Relaxed point defects in CuSCa2AlO3 (P4/nmm)

Each is one defect in a periodic cell, named by the atoms that it adds and removes. Nearby atoms may have rearranged, and its site needn't be the most stable one. Unless it was free, the lattice is the bulk crystal's, which may come from another functional.

Ca in place of one O atom (Al16Ca33Cu16O47S16, charge +2), loosely relaxed in r2SCAN:
128
Lattice="7.3698 7.3698 0 -7.3698 7.3698 0 0 0 15.0534" pbc="T T T"
Cu -4.604 4.61 0.027
Cu -0.924 4.609 0.002
Cu 2.766 4.595 0.026
Cu -4.609 8.293 0.016
Cu -0.923 11.978 0.002
S -2.76 4.617 1.492
S 0.918 4.597 1.488
S -6.431 8.292 1.5
S -2.782 8.29 1.496
S 0.897 8.292 1.464
S 4.629 8.292 1.462
S -2.761 11.967 1.491
S 0.919 11.986 1.487
Ca -0.874 2.73 2.848
Ca 2.764 2.773 2.841
Ca -4.607 6.438 2.842
Ca -0.969 6.483 2.848
Ca 2.763 6.493 2.819
Ca -0.969 10.099 2.847
Ca 2.764 10.09 2.819
Ca -0.874 13.853 2.848
O -0.922 4.606 4.304
O 2.764 4.709 4.331
O 0.879 6.491 4.292
O 4.648 6.492 4.29
O 0.88 10.09 4.291
O 4.647 10.09 4.293
O 2.764 11.874 4.33
O -0.921 11.976 4.304
O -0.863 0.922 4.417
O 1.005 2.78 4.436
O -6.366 6.432 4.439
O -2.846 6.432 4.436
O -0.979 8.291 4.417
O 2.764 8.29 4.388
O -2.847 10.15 4.437
Al -2.728 4.53 4.627
Al 0.885 4.681 4.626
Al 4.642 4.682 4.626
Al 0.886 11.899 4.627
Al 0.893 8.291 4.667
Al 4.635 8.291 4.667
Al -6.409 8.291 4.811
Al -2.803 8.29 4.81
Ca 2.763 3.241 6.107
Ca -4.604 5.97 6.107
Ca 2.767 6.555 6.235
Ca 2.762 10.026 6.235
Ca -0.952 2.749 6.275
Ca -0.888 6.463 6.275
Ca 6.411 6.463 6.275
Ca -0.885 10.117 6.274
O -2.751 4.485 6.439
O 0.909 4.726 6.438
O 4.619 4.723 6.438
O 0.909 11.857 6.439
O 0.938 8.289 6.478
O 4.59 8.293 6.478
O 0.746 0.92 6.627
O -2.588 8.292 6.626
Ca -4.605 8.292 7.585
O 2.763 3.043 8.383
O -4.608 6.17 8.382
O -1.013 2.758 8.59
O -0.831 6.455 8.591
O 2.764 6.484 8.551
O 6.359 6.453 8.591
O -0.83 10.126 8.59
O 2.766 10.096 8.552
Ca -2.773 4.537 8.747
Ca 0.93 4.676 8.747
Ca 4.597 4.678 8.746
Ca 0.933 11.903 8.747
Ca 1.014 8.292 8.793
Ca 4.517 8.289 8.794
Ca 0.453 0.922 8.949
Ca -2.298 8.291 8.947
O -4.607 8.291 10.001
Al 2.764 2.773 10.177
Al -4.606 6.439 10.176
Al -0.977 2.802 10.405
Al -0.866 6.41 10.406
Al 2.764 6.435 10.364
Al 6.393 6.41 10.406
Al 2.764 10.147 10.365
Al -0.865 10.172 10.405
O 0.922 2.701 10.623
O -4.606 4.635 10.623
O 2.764 4.577 10.622
O -6.448 6.512 10.623
O -2.764 6.513 10.624
O -2.764 10.07 10.623
O -0.922 4.606 10.712
O 0.952 6.421 10.715
O 4.576 6.421 10.717
O -0.85 8.291 10.717
O 2.764 8.291 10.66
O 6.377 8.291 10.719
O 0.952 10.16 10.716
O 4.576 10.16 10.716
O -0.921 11.976 10.712
Ca 0.875 0.921 12.215
Ca -2.8 4.645 12.175
Ca 0.957 4.568 12.175
Ca -2.719 8.292 12.215
Ca 0.959 8.29 12.208
Ca 4.568 8.291 12.209
Ca -2.8 11.937 12.175
Ca 0.957 12.015 12.175
S -0.918 2.773 13.53
S -0.925 6.44 13.527
S -4.607 6.49 13.509
S -4.607 10.092 13.507
S -0.926 10.141 13.531
S -0.918 13.811 13.53
S 2.763 6.422 13.558
S 2.764 10.16 13.555
Cu -0.897 0.924 15.027
Cu -2.761 2.768 15.024
Cu 0.933 2.764 15.021
Cu -2.773 6.445 15.02
Cu 4.614 6.448 15.026
Cu -6.44 6.453 15.02
Cu 0.912 6.451 15.025
Cu -0.944 8.285 15.025
Cu 2.761 8.294 15.046
Cu -2.777 10.135 15.02
Cu 0.916 10.131 15.025

Ca in place of one O atom (Al16Ca33Cu16O47S16, charge +4), loosely relaxed in r2SCAN:
128
Lattice="7.3698 7.3698 0 -7.3698 7.3698 0 0 0 15.0534" pbc="T T T"
S 0.898 0.922 1.517
S -2.772 4.603 1.486
S 0.932 4.606 1.483
S 4.597 4.609 1.487
S -2.788 8.29 1.483
S 0.93 8.292 1.467
S 4.633 8.291 1.497
S 0.933 11.976 1.482
Ca -0.915 2.85 2.671
Ca -0.916 13.732 2.671
Ca -4.59 6.466 2.799
Ca -0.921 6.48 2.81
Ca 2.756 6.478 2.782
Ca -4.591 10.116 2.799
Ca -0.922 10.103 2.809
Ca 2.756 10.106 2.783
O 0.773 2.639 4.339
O -4.59 4.59 4.288
O -0.912 4.633 4.315
O 2.78 4.624 4.288
O -2.767 6.457 4.346
O 0.928 6.464 4.331
O -2.768 10.127 4.345
O 0.928 10.12 4.333
O -0.912 11.952 4.315
O 0.773 13.944 4.336
O -2.558 2.613 4.37
O 4.811 6.603 4.371
O -0.919 8.292 4.354
O 2.7 8.293 4.375
O -4.541 8.291 4.467
Al -2.76 4.631 4.607
Al 0.947 4.654 4.596
Al 0.947 11.931 4.596
Al -2.76 11.952 4.607
Al -2.725 8.292 4.691
Al 0.893 8.292 4.673
Al -6.243 8.291 4.768
Al 4.379 8.293 4.791
Ca -0.877 3.174 6.135
Ca -0.873 13.413 6.135
Ca -0.913 6.535 6.249
Ca -0.919 10.05 6.248
Ca -4.47 6.362 6.284
Ca 2.648 6.403 6.314
Ca -4.465 10.221 6.284
Ca 2.651 10.184 6.314
O -2.794 4.609 6.419
O 0.978 4.612 6.411
O 4.575 4.611 6.419
O 0.976 11.968 6.411
O 0.745 0.923 6.497
O -2.693 8.29 6.497
O 0.883 8.296 6.484
O 4.526 8.291 6.562
Ca 6.358 8.291 7.779
O -0.926 3.036 8.424
O -0.929 13.548 8.425
O -0.924 6.437 8.545
O -0.919 10.146 8.545
O -4.526 6.473 8.555
O 2.639 6.465 8.583
O -4.533 10.113 8.556
O 2.637 10.118 8.583
Ca -2.745 4.645 8.776
Ca 0.894 4.65 8.778
Ca -2.675 8.296 8.81
Ca 0.8 8.29 8.812
Ca -2.745 11.934 8.775
Ca 0.895 11.94 8.778
Ca -5.987 8.29 8.925
Ca 4.055 8.292 8.967
O 6.424 8.292 10.125
Al -0.936 2.782 10.229
Al -0.936 13.802 10.229
Al -4.56 6.417 10.382
Al -0.932 6.428 10.364
Al 2.68 6.404 10.409
Al -4.56 10.167 10.383
Al -0.933 10.156 10.364
Al 2.681 10.18 10.408
O 0.917 2.708 10.6
O -6.453 6.507 10.601
O 4.574 6.501 10.606
O -0.933 8.292 10.634
O 4.575 10.083 10.607
O -0.939 4.576 10.654
O 2.747 4.599 10.679
O -2.747 6.423 10.694
O 0.874 6.415 10.724
O -4.547 8.292 10.693
O 2.663 8.292 10.723
O -2.747 10.161 10.695
O 0.874 10.168 10.722
O -0.938 12.008 10.655
O 2.747 11.985 10.679
Ca -2.753 4.577 12.176
Ca 0.88 4.565 12.18
Ca 4.617 4.636 12.176
Ca -6.421 8.292 12.181
Ca -2.74 8.292 12.194
Ca 0.865 8.292 12.209
Ca 4.557 8.291 12.19
Ca 0.881 12.017 12.18
S -0.929 2.729 13.51
S 2.749 2.762 13.533
S -4.619 6.449 13.535
S 2.76 6.442 13.534
S 6.443 6.482 13.507
S 2.76 10.138 13.53
S -0.935 6.432 13.555
S -0.936 10.149 13.56
Cu 0.916 2.746 15.014
Cu -0.926 4.599 15.029
Cu 2.759 4.596 15.023
Cu 0.912 6.449 15.009
Cu -6.452 6.464 15.015
Cu -2.77 6.45 15.015
Cu 4.6 6.452 15.009
Cu -4.614 8.292 15.021
Cu -0.93 8.283 15.049
Cu 2.762 8.29 15.019
Cu 6.446 8.284 15.017
Cu -2.776 10.128 15.016
Cu 0.917 10.13 15.009
Cu 4.594 10.124 15.009
Cu -0.926 11.985 15.031
Cu 2.764 11.974 15.022

Ca in place of one O atom (Al16Ca33Cu16O47S16, charge -2), loosely relaxed in r2SCAN:
128
Lattice="7.3698 7.3698 0 -7.3698 7.3698 0 0 0 15.0534" pbc="T T T"
S 0.914 4.526 1.392
S -2.759 4.696 1.393
S 0.849 8.292 1.397
S 4.688 8.293 1.39
S -2.754 11.888 1.393
S 0.912 12.055 1.395
S -6.293 8.294 2.391
S -2.914 8.298 2.39
Ca 2.767 6.477 2.788
Ca 2.767 10.107 2.789
Ca -0.844 2.728 2.864
Ca 2.765 2.851 2.92
Ca -4.605 6.364 2.92
Ca -0.996 6.488 2.864
Ca -0.995 10.098 2.864
Ca -0.844 13.856 2.863
O 0.886 6.501 4.245
O 4.646 6.501 4.246
O 0.886 10.084 4.245
O 4.647 10.084 4.247
O -0.919 4.608 4.332
O 2.766 8.292 4.33
O -0.919 11.977 4.332
O 2.766 4.753 4.353
O 2.766 11.831 4.353
O -0.915 0.922 4.565
O 0.976 2.873 4.637
O -2.815 6.342 4.636
O -0.924 8.292 4.565
O -2.814 10.243 4.635
O 0.976 13.711 4.637
Al -2.716 4.495 4.695
Al 0.878 4.72 4.694
Al 4.653 4.72 4.694
Al 0.913 8.292 4.672
Al 4.62 8.292 4.674
Al 0.878 11.864 4.695
Al -6.376 8.292 4.775
Al -2.833 8.292 4.775
Ca 2.766 3.265 6.126
Ca -4.604 5.948 6.126
Ca -0.919 2.695 6.273
Ca -0.919 6.519 6.272
Ca 6.45 6.519 6.273
Ca 2.766 6.558 6.263
Ca 2.767 10.025 6.263
Ca -0.919 10.064 6.272
O -2.765 4.352 6.493
O 0.928 4.865 6.492
O 4.603 4.864 6.492
O 1.021 8.292 6.482
O 4.513 8.291 6.483
O 0.927 11.719 6.492
O 0.704 0.922 6.669
O -2.545 8.292 6.668
Ca -4.605 8.291 7.501
O 2.764 3.027 8.383
O -4.606 6.186 8.383
O 2.766 6.524 8.546
O 2.765 10.057 8.546
O -1.006 2.731 8.582
O -0.831 6.484 8.582
O 6.363 6.481 8.582
O -0.83 10.097 8.581
Ca -2.763 4.521 8.767
Ca 0.924 4.691 8.766
Ca 4.608 4.691 8.766
Ca 0.999 8.29 8.787
Ca 4.536 8.292 8.789
Ca 0.925 11.891 8.766
Ca 0.494 0.92 8.966
Ca -2.333 8.29 8.964
O -4.605 8.291 10.013
Al 2.764 2.771 10.188
Al -4.606 6.441 10.188
Al 2.766 6.448 10.345
Al 2.766 10.133 10.345
Al -0.969 2.789 10.401
Al -0.871 6.423 10.401
Al 6.401 6.422 10.401
Al -0.871 10.158 10.4
O 0.919 2.713 10.587
O -4.605 4.613 10.562
O -0.92 4.606 10.611
O 2.764 4.598 10.564
O -6.451 6.498 10.586
O -2.759 6.497 10.584
O -2.759 10.083 10.584
O -0.92 11.974 10.61
O 0.957 6.431 10.665
O 4.574 6.429 10.665
O -0.849 8.291 10.714
O 2.766 8.291 10.679
O 6.377 8.291 10.712
O 0.957 10.15 10.665
O 4.574 10.152 10.666
Ca -2.791 4.643 12.143
Ca 0.948 4.571 12.143
Ca -2.792 11.937 12.144
Ca 0.948 12.009 12.141
Ca 0.957 8.291 12.207
Ca 4.571 8.291 12.207
Ca 0.861 0.92 12.288
Ca -2.711 8.291 12.28
S 2.761 2.822 13.289
S -4.611 6.387 13.285
S -0.998 2.831 13.383
S -0.85 6.384 13.382
S 6.371 6.381 13.378
S -0.851 10.2 13.384
S 2.764 6.425 13.542
S 2.762 10.156 13.54
Cu -4.686 8.279 14.809
Cu -0.813 0.914 14.932
Cu 0.933 2.55 14.925
Cu -6.442 6.644 14.922
Cu -2.818 6.749 14.901
Cu -0.991 8.292 14.938
Cu -2.822 9.816 14.905
Cu -2.744 2.795 15.015
Cu 2.776 4.437 15.02
Cu -0.932 4.619 14.976
Cu -4.601 4.769 15.019
Cu 0.901 6.422 15.014
Cu 4.626 6.424 15.017
Cu 2.763 8.295 15.036
Cu 0.9 10.163 15.015
Cu -0.933 11.969 14.972

Ca in place of one O atom (Al16Ca33Cu16O47S16, charge +3, atomic moments summing to 0.4 μB), loosely relaxed in r2SCAN:
128
Lattice="7.3698 7.3698 0 -7.3698 7.3698 0 0 0 15.0534" pbc="T T T"
Cu -4.603 4.611 0.015
Cu 2.766 4.594 0.015
Cu -4.609 8.293 0.006
S -2.757 4.616 1.493
S 0.915 4.597 1.49
S -6.43 8.293 1.513
S -2.783 8.29 1.51
S 0.903 8.292 1.469
S 4.623 8.292 1.466
S -2.757 11.967 1.492
S 0.916 11.985 1.489
Ca -0.908 2.738 2.819
Ca 2.764 2.801 2.774
Ca -4.607 6.412 2.773
Ca -0.935 6.475 2.82
Ca 2.764 6.485 2.816
Ca 6.463 6.475 2.82
Ca -0.935 10.107 2.819
Ca 2.764 10.098 2.816
O -0.921 4.606 4.303
O 2.764 4.669 4.319
O 0.899 6.478 4.307
O 4.629 6.478 4.307
O 0.899 10.104 4.307
O 4.629 10.105 4.307
O 2.764 11.913 4.319
O -0.921 11.976 4.302
O -0.923 0.922 4.403
O 1.033 2.718 4.41
O -6.337 6.495 4.411
O -2.876 6.495 4.41
O -0.919 8.291 4.403
O 2.764 8.291 4.384
O -2.876 10.087 4.411
Al -2.737 4.55 4.615
Al 0.895 4.663 4.615
Al 4.633 4.663 4.615
Al 0.894 11.919 4.615
Al 0.92 8.291 4.671
Al 4.607 8.291 4.672
Al 0.821 0.922 4.794
Al -2.664 8.291 4.795
Ca 2.763 3.222 6.122
Ca -4.606 5.99 6.122
Ca 2.765 6.548 6.243
Ca 2.764 10.033 6.243
Ca -0.999 2.779 6.293
Ca -0.842 6.432 6.293
Ca 6.369 6.434 6.293
Ca -0.842 10.148 6.293
O -2.748 4.525 6.429
O 0.906 4.686 6.429
O 4.622 4.688 6.429
O 0.905 11.895 6.429
O 0.942 8.291 6.485
O 4.586 8.292 6.485
O 0.812 0.922 6.593
O -2.654 8.29 6.593
Ca -4.606 8.291 7.656
O 2.763 3.046 8.397
O -4.606 6.166 8.396
O -1.013 2.756 8.589
O -0.83 6.456 8.59
O 2.764 6.471 8.553
O 6.357 6.456 8.59
O -0.828 10.125 8.589
O 2.764 10.109 8.554
Ca -2.776 4.546 8.764
Ca 0.933 4.666 8.764
Ca 4.594 4.667 8.763
Ca 1.024 8.291 8.809
Ca 4.505 8.29 8.809
Ca 0.935 11.915 8.764
Ca 0.445 0.921 8.955
Ca -2.288 8.29 8.954
O -4.606 8.291 10.02
Al 2.764 2.774 10.193
Al -4.606 6.437 10.193
Al -0.98 2.803 10.409
Al -0.862 6.409 10.409
Al 2.764 6.432 10.369
Al 6.39 6.409 10.41
Al 2.764 10.149 10.37
Al -0.862 10.173 10.409
O 0.919 2.7 10.625
O -4.606 4.636 10.633
O 2.764 4.575 10.633
O -6.451 6.513 10.625
O -2.761 6.513 10.625
O -2.761 10.068 10.625
O -0.922 4.606 10.713
O 0.952 6.419 10.719
O 4.576 6.42 10.72
O -0.846 8.291 10.717
O 2.764 8.29 10.66
O 6.374 8.291 10.717
O 0.952 10.161 10.719
O 4.576 10.162 10.719
O -0.921 11.976 10.713
Ca 0.872 0.921 12.22
Ca -2.798 4.645 12.182
Ca 0.955 4.568 12.182
Ca -2.715 8.291 12.22
Ca 0.961 8.29 12.211
Ca 4.566 8.291 12.212
Ca -2.798 11.937 12.182
Ca 0.955 12.014 12.182
S -0.919 2.77 13.538
S -0.925 6.442 13.536
S -4.607 6.489 13.517
S -4.607 10.093 13.514
S -0.926 10.137 13.54
S -0.918 13.814 13.538
S 2.763 6.423 13.564
S 2.764 10.158 13.56
Cu -0.904 0.923 15.029
Cu -2.764 2.768 15.021
Cu 0.928 2.76 15.019
Cu -0.924 4.609 15.043
Cu -2.769 6.449 15.018
Cu 4.611 6.448 15.022
Cu -6.445 6.458 15.019
Cu 0.916 6.451 15.021
Cu -0.937 8.284 15.028
Cu 2.761 8.293 15.045
Cu -2.773 10.13 15.018
Cu 0.919 10.131 15.021
Cu -0.923 11.978 15.042

Ca in place of one S atom (Al16Ca33Cu16O48S15, charge +2), loosely relaxed in r2SCAN:
128
Lattice="7.3698 7.3698 0 -7.3698 7.3698 0 0 0 15.0534" pbc="T T T"
Cu 0.911 6.434 0.028
Cu -0.942 8.282 0.029
Cu 2.771 8.284 0.03
Cu 0.918 10.136 0.025
S 0.919 4.503 1.473
S -2.767 4.603 1.462
S -2.88 8.289 1.483
S 0.918 8.289 1.513
S 4.715 8.287 1.482
S -2.763 11.974 1.463
S 0.921 12.072 1.473
Ca 0.931 0.93 2.13
Ca -1.092 2.937 2.9
Ca 2.939 2.94 2.903
Ca -4.434 6.274 2.902
Ca -0.916 6.457 2.88
Ca 2.76 6.458 2.879
Ca -0.913 10.125 2.88
Ca 2.758 10.125 2.88
Ca -1.089 13.647 2.899
O -0.871 0.923 4.166
O 0.924 2.723 4.165
O -6.445 6.493 4.168
O -4.651 8.293 4.167
O -2.768 2.772 4.418
O -4.596 4.596 4.419
O -0.927 4.617 4.419
O 2.774 4.618 4.42
O -2.756 6.443 4.421
O 0.922 6.437 4.372
O 4.603 6.443 4.42
O -0.934 8.291 4.373
O 2.78 8.292 4.375
O -2.754 10.143 4.419
O 0.923 10.148 4.375
O -0.926 11.969 4.419
Al 0.923 4.584 4.69
Al -2.788 8.293 4.689
Al 0.923 8.292 4.694
Al 4.636 8.293 4.688
Al 0.924 12.002 4.689
Al 0.923 0.923 4.778
Al -2.761 4.606 4.775
Al 4.609 4.608 4.775
Ca -0.948 2.791 6.343
Ca -4.579 6.422 6.342
Ca -0.91 6.459 6.274
Ca 2.759 6.459 6.274
Ca -0.913 10.13 6.274
Ca 2.762 10.13 6.273
Ca -4.573 10.164 6.343
Ca -0.944 13.791 6.342
O 0.924 0.929 6.51
O 0.924 4.496 6.476
O -2.761 4.611 6.546
O 4.61 4.612 6.546
O -2.871 8.292 6.476
O 0.925 8.297 6.482
O 4.719 8.289 6.475
O 0.925 12.082 6.476
O -0.91 6.457 8.524
O 2.755 6.46 8.525
O -0.914 10.127 8.525
O 2.76 10.124 8.524
O -0.912 2.755 8.561
O -4.618 6.462 8.56
O -4.612 10.122 8.561
O -0.906 13.829 8.561
Ca 0.922 0.925 8.826
Ca -2.762 4.609 8.824
Ca 0.924 4.59 8.789
Ca 4.607 4.61 8.825
Ca -2.777 8.289 8.788
Ca 0.922 8.295 8.776
Ca 4.623 8.29 8.788
Ca 0.923 11.989 8.789
Al -0.916 6.454 10.32
Al 2.761 6.454 10.321
Al -0.915 10.129 10.321
Al 2.76 10.129 10.32
Al -0.918 2.762 10.356
Al 2.763 2.763 10.356
Al -4.607 6.451 10.355
Al 6.452 6.451 10.356
O -0.92 0.922 10.679
O 0.922 2.766 10.679
O -0.921 4.611 10.652
O 2.764 4.611 10.653
O -6.448 6.448 10.677
O -2.759 6.448 10.652
O 4.604 6.449 10.653
O 0.922 6.45 10.652
O -4.605 8.292 10.679
O -0.92 8.291 10.656
O 2.764 8.291 10.655
O -2.758 10.134 10.652
O 0.922 10.132 10.655
O 4.603 10.134 10.652
O -0.92 11.972 10.652
O 2.764 11.972 10.651
Ca 0.922 0.921 12.182
Ca -2.764 4.605 12.153
Ca 0.92 4.62 12.151
Ca 4.607 4.606 12.154
Ca -2.752 8.29 12.15
Ca 0.921 8.29 12.155
Ca 4.594 8.291 12.151
Ca 0.921 11.963 12.151
S -0.941 2.783 13.521
S 2.778 2.783 13.518
S -4.596 6.423 13.522
S -0.938 13.795 13.522
S -0.919 6.454 13.569
S 2.751 6.453 13.572
S -0.917 10.12 13.572
S 2.753 10.12 13.567
Cu -0.803 0.916 14.995
Cu 0.915 2.655 15.002
Cu -0.917 4.604 15.022
Cu 2.749 4.599 15.02
Cu -6.453 6.549 15.013
Cu -2.78 6.467 15.015
Cu 4.608 6.463 15.015
Cu -4.732 8.288 14.989
Cu -2.777 10.104 15.015
Cu 4.605 10.101 15.016
Cu -0.913 11.97 15.021
Cu 2.748 11.964 15.019

Ca in place of one S atom (Al16Ca33Cu16O48S15, charge -2), relaxed in r2SCAN:
128
Lattice="7.3698 7.3698 0 -7.3698 7.3698 0 0 0 15.0534" pbc="T T T"
Cu -4.723 4.747 0.009
Cu -0.816 8.164 0.03
Cu 2.663 8.172 0.031
Cu -0.797 12.114 0.007
Cu -6.481 7.026 0.117
Cu -2.555 10.108 0.165
Cu 4.397 10.125 0.154
Cu 2.573 3.661 0.303
Cu -4.511 8.528 0.276
Cu -1.033 1.187 0.354
Cu -0.746 3.711 0.359
S -2.799 4.669 1.504
S 4.654 4.671 1.493
S 0.923 8.285 1.582
S 0.926 11.95 1.556
S 0.937 4.648 1.744
S -2.618 8.223 1.658
S 4.461 8.23 1.654
Ca 0.943 1.835 1.965
Ca -4.574 6.418 2.849
Ca -0.949 13.789 2.849
Ca -0.903 6.434 2.907
Ca 2.755 6.436 2.909
Ca -0.851 10.137 2.897
Ca 2.698 10.138 2.9
Ca -1.262 2.914 2.987
Ca -4.25 10.297 2.967
O 0.92 2.755 4.187
O -0.914 0.982 4.296
O -4.613 8.357 4.276
O -4.633 4.642 4.404
O -6.445 6.52 4.363
O -2.787 6.458 4.443
O 4.63 6.457 4.444
O 2.753 8.27 4.45
O -0.891 12.014 4.405
O -0.969 4.607 4.492
O 2.816 4.604 4.492
O 0.925 6.42 4.485
O -0.906 8.267 4.452
O 0.922 10.142 4.456
O -2.655 10.157 4.492
O 4.504 10.156 4.502
Al 0.925 4.571 4.697
Al -2.753 8.288 4.716
Al 0.923 8.279 4.749
Al 4.597 8.286 4.725
Al 0.923 12.018 4.715
Al 0.924 0.956 4.756
Al -2.82 4.645 4.786
Al -2.703 12.014 4.785
Ca -0.963 2.789 6.329
Ca -4.595 6.45 6.302
Ca 6.441 6.447 6.301
Ca -0.925 6.46 6.271
Ca 2.768 6.46 6.273
Ca -0.879 10.139 6.289
Ca 2.721 10.141 6.291
Ca -4.56 10.158 6.326
O 0.929 1.008 6.512
O 0.924 4.465 6.495
O -2.842 8.289 6.504
O 0.924 8.309 6.532
O 4.68 8.285 6.512
O 0.924 12.04 6.501
O -2.828 4.637 6.558
O -2.697 12.001 6.558
O -1.021 2.768 8.536
O -4.624 6.386 8.516
O -0.914 6.539 8.498
O 2.749 6.533 8.497
O -4.503 10.137 8.537
O -0.836 10.127 8.538
O 2.674 10.136 8.537
O -0.899 13.748 8.512
Ca 0.924 0.951 8.805
Ca -2.763 4.583 8.822
Ca 0.919 4.566 8.794
Ca -2.783 8.319 8.796
Ca 0.922 8.295 8.786
Ca 4.62 8.321 8.8
Ca -2.761 11.951 8.821
Ca 0.919 11.985 8.779
Al -4.603 6.428 10.302
Al -0.919 6.472 10.288
Al 2.759 6.471 10.288
Al -0.897 10.13 10.336
Al 2.737 10.132 10.334
Al -0.925 13.795 10.3
Al -0.942 2.769 10.388
O 0.922 2.762 10.421
Al -4.587 10.141 10.387
O -0.93 4.654 10.518
O 2.77 4.653 10.519
O 6.44 8.248 10.522
O -4.598 8.251 10.535
O 4.602 6.449 10.618
O -2.761 6.452 10.625
O 0.92 6.468 10.625
O -2.716 10.132 10.589
O 4.555 10.132 10.579
O 0.922 13.785 10.623
O -0.911 8.293 10.667
O 2.751 8.293 10.662
O 0.921 10.134 10.73
O -0.916 11.971 10.659
O 2.758 11.974 10.663
Ca -6.45 8.252 12.026
Ca 0.918 4.611 12.07
Ca 4.596 8.277 12.149
Ca -2.765 4.625 12.158
Ca 4.605 4.623 12.158
Ca -2.757 8.281 12.154
Ca 0.921 8.261 12.196
Ca 0.92 11.991 12.193
S -0.928 2.766 12.931
S 2.756 2.778 12.953
S 6.456 6.473 13.53
S -0.91 6.403 13.588
S 2.751 6.411 13.588
S -4.617 6.491 13.557
S -0.939 10.122 13.6
S 2.783 10.13 13.595
Cu 0.874 2.287 14.386
Cu 0.918 5.935 14.938
Cu -2.792 6.499 15.01
Cu 4.647 6.503 15
Cu 0.926 10.123 15.047

Ca in place of one S atom (Al16Ca33Cu16O48S15, charge +1, atomic moments summing to 0.6 μB), relaxed in r2SCAN:
128
Lattice="7.3698 7.3698 0 -7.3698 7.3698 0 0 0 15.0534" pbc="T T T"
Cu 0.919 2.665 0
Cu 0.911 6.425 0.026
Cu -6.45 6.536 0.016
Cu -0.922 8.284 0.012
Cu 0.917 10.146 0.025
Cu -0.807 0.912 0.092
S 0.923 4.518 1.477
S -2.762 4.602 1.452
S 4.607 4.61 1.452
S -2.76 8.291 1.514
S 0.908 8.288 1.52
S 4.542 8.292 1.521
S 0.925 12.052 1.477
Ca -6.366 8.302 2.169
Ca -1.101 2.887 2.865
Ca -4.42 6.292 2.876
Ca 6.274 6.327 2.862
Ca -0.906 6.454 2.875
Ca 2.743 6.46 2.875
Ca -0.904 10.129 2.874
Ca 2.743 10.122 2.875
Ca -4.418 10.292 2.875
O -0.893 0.923 4.217
O 0.928 2.709 4.155
O -6.441 6.506 4.159
O -4.63 8.293 4.202
O -4.598 4.61 4.411
O -0.928 4.594 4.405
O 2.772 4.604 4.411
O -2.744 6.439 4.42
O 0.917 6.429 4.389
O 4.588 6.445 4.415
O -0.926 8.291 4.397
O 2.762 8.291 4.405
O -2.742 10.145 4.418
O 4.586 10.139 4.417
O 0.918 10.154 4.39
O -0.926 11.99 4.405
Al 0.92 4.565 4.679
Al -2.778 8.293 4.692
Al 0.918 8.291 4.71
Al 4.619 8.292 4.694
Al 0.921 12.019 4.678
Al 0.92 0.922 4.781
Al -2.761 4.602 4.762
Al 4.61 4.612 4.761
Ca -0.954 2.782 6.332
Ca -4.574 6.427 6.333
Ca 6.418 6.429 6.332
Ca -0.91 6.452 6.266
Ca 2.754 6.455 6.266
Ca -0.909 10.135 6.266
Ca 2.754 10.132 6.266
Ca -4.571 10.158 6.333
O 0.927 0.926 6.514
O 0.921 4.483 6.469
O -2.761 4.607 6.539
O 4.61 4.612 6.538
O -2.862 8.292 6.482
O 0.918 8.295 6.497
O 4.702 8.29 6.484
O 0.923 12.097 6.469
O -0.91 6.45 8.521
O 2.754 6.454 8.522
O -0.903 10.132 8.521
O 2.75 10.128 8.522
O -0.908 2.754 8.559
O 2.751 2.754 8.559
O -4.614 6.458 8.559
O 6.459 6.458 8.559
Ca -2.762 4.603 8.821
Ca 0.922 4.588 8.783
Ca -6.446 8.289 8.83
Ca -2.777 8.294 8.79
Ca 0.922 8.289 8.777
Ca 4.62 8.294 8.791
Ca -2.762 11.974 8.82
Ca 0.923 12 8.784
Al -0.914 6.45 10.317
Al 2.758 6.451 10.319
Al -0.914 10.131 10.317
Al 2.759 10.13 10.319
Al -0.919 2.76 10.356
Al -4.606 6.45 10.358
Al 6.452 6.452 10.356
Al -4.605 10.131 10.358
O -0.92 4.608 10.648
O 2.764 4.61 10.646
O -2.755 6.447 10.637
O 4.601 6.448 10.639
O -0.918 8.29 10.646
O 2.762 8.29 10.649
O -2.754 10.134 10.638
O 0.922 10.133 10.649
O 4.601 10.132 10.643
O -0.919 11.973 10.647
O 2.764 11.971 10.646
O -0.922 0.921 10.673
O 0.922 2.762 10.673
O -6.448 6.45 10.676
O 0.921 6.448 10.651
O -4.603 8.291 10.671
Ca 0.921 0.921 12.211
Ca -2.762 4.604 12.157
Ca 0.921 4.61 12.158
Ca 4.609 4.608 12.156
Ca -2.753 8.29 12.153
Ca 0.921 8.29 12.155
Ca 4.598 8.289 12.158
Ca 0.92 11.969 12.158
S -0.946 2.762 13.52
S -4.579 6.431 13.5
S 6.423 6.444 13.518
S -4.571 10.148 13.493
S -0.914 6.452 13.557
S 2.747 6.451 13.558
S -0.91 10.125 13.558
S 2.749 10.128 13.553
Cu -4.607 4.608 15.015
Cu -0.919 4.595 15.014
Cu 2.756 4.589 15.013
Cu -2.792 6.493 15.011
Cu 4.622 6.501 15.014
Cu -2.782 10.091 15.01
Cu 4.623 10.075 15.011
Cu -0.918 11.985 15.014
Cu -4.725 8.293 15.051
Cu 2.743 8.292 15.052
